Relaxed crystal structures

Ti3NbPb2C2 (P3m1), relaxed in r2SCAN:
{"group": "P3m1", "cell": {"a": 3.221, "c": 14.055}, "sites": [["Ti", "1a", 0, 0, 0], ["Ti", "1a", 0, 0, 0.3419], ["Ti", "1b", "1/3", "2/3", 0.4948], ["Nb", "1b", "1/3", "2/3", 0.8396], ["Pb", "1a", 0, 0, 0.6657], ["Pb", "1b", "1/3", "2/3", 0.171], ["C", "1c", "2/3", "1/3", 0.4182], ["C", "1c", "2/3", "1/3", 0.9257]]}
